Relaxed structures from a DFT study of a regular Si atom (as a self-trapping site) near the interface of HfO2/SiO2 on Si(001)

They can include metastable forms and reference structures, such as a clean host or a free molecule. Learned potentials proposed many of the starting structures, and made any amorphous part.

A periodic cell (H4Hf33O130Si122, charge -1, net moment 1 μB), relaxed in HSE06:
289
Lattice="10.8885 0 0 0 10.8885 0 1.0762 -0.3654 37.9438" pbc="T T T"
O 2.859 2.717 0.141
O 8.326 8.102 0.196
Si 4.035 3.84 0.308
Si 9.466 9.257 0.284
Si 1.604 1.721 0.439
Si 2.011 7.052 0.394
Si 4.109 9.383 0.449
Si 7.207 6.969 0.517
Si 7.511 1.791 0.603
Si 9.176 3.562 0.644
Si 2.831 0.046 1.639
Si 0.246 8.141 1.561
Si 8.486 0.006 1.731
Si 5.672 2.774 1.677
Si 3.03 5.455 1.73
Si 8.306 5.38 1.817
Si 5.639 8.187 1.764
Si 0.108 2.752 1.869
Si 4.271 1.374 2.999
Si 9.787 6.788 3.013
Si 1.529 9.527 3.017
Si 1.563 4.152 3.084
Si 4.344 6.794 3.143
Si 7.039 9.565 3.067
Si 9.788 1.283 3.208
Si 6.922 4.102 3.177
Si 5.632 0.022 4.393
Si 2.929 2.736 4.386
Si 8.35 2.7 4.435
Si 0.215 5.484 4.447
Si 2.914 8.184 4.388
Si 8.409 8.159 4.379
Si 5.643 5.463 4.548
Si 0.259 10.829 4.506
Si 1.609 1.368 5.795
Si 6.985 1.361 5.783
Si 4.25 4.075 5.811
Si 9.731 4.083 5.774
Si 1.571 6.842 5.784
Si 7.061 6.832 5.812
Si 4.284 9.537 5.766
Si 9.738 9.49 5.804
Si 8.363 -0.006 7.102
Si 0.213 2.725 7.121
Si 5.639 2.723 7.129
Si 2.909 5.47 7.126
Si 5.661 8.188 7.128
Si 2.954 0.013 7.153
Si 8.395 5.442 7.154
Si 0.21 8.152 7.157
Si 4.316 1.376 8.515
Si 9.715 1.359 8.463
Si 1.559 4.113 8.478
Si 7 4.077 8.486
Si 4.293 6.808 8.48
Si 9.745 6.802 8.526
Si 1.573 9.524 8.489
Si 7.028 9.545 8.49
Si 5.696 0.02 9.846
Si 11.055 -0.023 9.8
Si 8.348 2.705 9.827
Si 2.954 2.784 9.807
Si 5.647 5.443 9.833
Si 2.955 8.178 9.835
Si 8.368 8.175 9.849
Si 11.099 5.439 9.862
Si 1.561 1.378 11.041
Si 4.315 4.103 11.243
Si 9.684 4.082 11.169
Si 1.587 6.819 11.192
Si 6.988 6.814 11.19
Si 4.358 9.53 11.176
Si 9.705 9.536 11.236
Si 7.029 1.357 11.261
Si 2.968 0.086 12.36
Si 11.06 2.65 12.391
Si 8.339 5.463 12.53
Si 11.108 8.175 12.54
Si 5.675 2.729 12.617
Si 2.968 5.515 12.57
Si 5.683 8.175 12.596
Si 8.332 -0.043 12.66
Si 1.527 4.039 13.667
Si 1.67 9.609 13.706
Si 4.275 1.314 13.889
Si 9.785 1.324 13.891
Si 9.727 6.817 13.891
Si 7.013 4.125 13.982
Si 4.256 6.919 14.017
Si 7.005 9.475 14.114
Si 2.619 2.518 15.022
Si 10.927 5.177 15.018
Si 0.562 0.19 15.118
Si 8.724 2.974 15.139
Si 3.283 8.779 15.173
Si 5.094 10.398 15.183
Si 5.861 5.766 15.272
Si 8.24 7.845 15.424
O 1.566 1.395 15.574
O 9.836 4.086 15.64
O 7.062 6.766 15.744
H 0.818 5.798 16.114
O 3.042 3.328 16.374
O 8.166 2.211 16.482
O 11.209 10.262 16.531
H 5.369 -0.066 16.587
O 5.141 5.391 16.693
O 2.503 8.669 16.656
O 8.909 8.099 16.924
Si 1.295 9.377 17.491
Si 2.584 3.394 17.915
O 6.469 3.535 17.92
Si 7.866 2.724 17.978
O 10.042 5.937 17.988
O 1.068 4 18.064
Si 5.313 4.646 18.097
Si 9.796 7.528 18.16
O 11.232 8.268 18.192
O 9.22 3.494 18.472
O 2.658 1.919 18.552
O 3.822 4.216 18.6
Si 10.5 4.511 18.617
O 1.964 10.273 18.669
O 7.496 1.501 18.948
O 5.931 5.571 19.283
Si 2.057 0.773 19.491
O 9.034 7.773 19.61
O 11.442 1.273 19.878
O 6.663 10.093 19.972
Si 7.534 0.562 20.241
O 10.707 4.737 20.198
O 9.12 0.259 20.471
O 2.919 0.613 20.848
Si 6.37 5.196 20.793
Si 10.391 1.041 21.052
O 7.811 4.549 21.094
Si 9.198 7.998 21.206
Hf 5.994 8.807 21.282
O 5.267 4.175 21.439
O 6.36 6.668 21.498
O 7.058 1.232 21.626
O 10.348 8.958 21.63
O 3.243 5.784 21.674
Hf 9.711 4.478 21.807
O 10.034 2.425 21.896
O 4.151 8.251 21.891
O 7.845 8.561 22.023
O 9.313 6.585 22.057
O 2.838 3.175 22.173
Si 3.878 4.392 22.195
O 1.555 7.728 22.156
O 11.055 0.297 22.333
Si 3.014 7.212 22.377
O 5.424 10.266 22.572
Hf 3.122 1.059 22.755
O 11.268 4.82 23.148
Hf 0.697 9.257 23.132
Hf 7.572 6.643 23.312
O 2.597 9.985 23.279
Hf 6.573 0.867 23.513
O 4.878 1.945 23.565
O 1.582 1.841 23.723
O 6.463 5.024 23.83
Hf 10.434 1.565 23.945
O 3.834 4.62 23.851
O 8.847 4.883 23.945
O 8.402 2.001 24.001
O 3.345 7.231 24.049
O 5.878 7.62 24.048
Hf 4.445 9.212 24.123
Hf 1.837 3.85 24.177
Hf 10.417 6.052 24.724
O 11.456 7.85 24.664
O 10.637 10.635 24.735
O 8.717 7.453 24.777
O 6.217 10.174 24.891
Hf 7.494 3.625 25.017
Hf 5.039 5.935 24.995
O 3.709 0.345 25.078
O 11 3.079 25.262
O 6.567 1.697 25.519
O 1.368 5.504 25.453
Hf 4.529 2.2 25.703
O 2.709 3.025 25.894
O 5.579 4.023 25.936
Hf 2.152 7.333 26.013
O 3.705 8.79 26.025
O 6.691 6.287 26.336
O 3.748 6.041 26.511
O 8.608 9.783 26.519
O 9.782 6.016 26.603
Hf 6.826 -0.225 26.751
Hf 8.299 7.595 26.779
Hf 10.528 10.445 26.792
O 1.458 0.789 26.863
O 7.981 3.77 26.913
O 1.28 9.138 26.876
Hf 3.021 10.484 26.917
O 9.929 1.472 27.052
Hf 0.936 2.726 27.165
O 4.691 0.918 27.35
O 6.501 8.848 27.565
Hf 6.508 4.934 27.902
O 9.973 7.949 28.02
O 1.941 6.918 28.069
O 7.258 1.159 28.18
O 10.383 3.932 28.202
O 2.239 3.802 28.323
Hf 8.871 2.515 28.387
O 4.907 3.702 28.48
Hf 3.377 5.485 28.5
O 8.024 6.19 28.547
Hf 9.956 5.875 28.749
O 5.215 6.419 28.849
O 2.774 9.732 28.882
O 10.622 10.343 28.871
Hf 0.83 8.525 28.982
Hf 5.593 1.897 29.21
O 0.92 1.885 29.363
O 7.298 3.483 29.415
Hf 5.766 8.357 29.397
O 5.405 10.51 29.659
O 3.725 1.527 29.898
O 11.065 6.949 30.11
Hf 2.353 2.99 30.21
O 9.267 1.882 30.269
O 2.892 5.12 30.38
O 7.375 8.234 30.382
Hf 3.608 10.387 30.535
Hf 10.892 0.499 30.589
O 9.546 4.657 30.766
O 4.417 8.506 30.903
O 0.899 9.37 30.887
O 5.854 2.507 31.25
Hf 7.929 3.255 31.41
O 1.94 0.859 31.608
O 1.066 3.698 31.673
Si 7.718 8.419 31.948
Si 10.586 4.505 31.983
O 3.515 3.402 32.064
O 7.074 4.933 32.099
O 9.178 7.855 32.189
Hf 11.166 7.878 32.156
O 9.882 0.111 32.281
O 2.406 7.226 32.262
O 7.475 9.962 32.333
Si 4.83 2.606 32.523
Hf 2.523 5.2 32.474
O 7.82 1.716 32.63
O 11.249 5.825 32.618
O 3.205 9.851 32.702
O 6.517 7.6 32.765
Si 8.417 0.26 32.941
O 4.245 1.124 32.867
Si 2.735 0.484 33.001
O 4.739 5.968 32.955
Hf 4.061 7.967 32.975
O 9.782 3.603 33.095
Si 6.387 5.952 33.113
O 5.428 3.306 33.862
O 11.176 8.722 33.942
O 1.918 0.789 34.318
O 2.453 5.227 34.426
O 7.191 5.852 34.523
O 8.269 0.08 34.559
Si 9.993 3.442 34.761
O 3.422 7.636 34.821
O 11.517 2.885 35.096
O 3.488 2.523 35.333
O 8.798 2.507 35.263
O 9.63 4.913 35.303
O 9.261 7.461 35.251
Si 5.112 2.787 35.398
Si 10.751 8.142 35.383
O 6.207 1.568 35.519
Si 1.958 1.947 35.47
Si 8.483 6.063 35.503
Si 2.452 6.473 35.457
Si 7.819 1.247 35.585
O 11.83 6.99 35.717
O 5.436 3.786 36.638
O 10.807 9.213 36.624
O 1.875 1.248 36.921
O 2.871 5.912 36.916
O 7.859 6 36.992
O 8.156 0.799 37.081
H 10.708 3.606 37.243
H 5.831 9.591 37.18
O 4.101 7.89 37.903
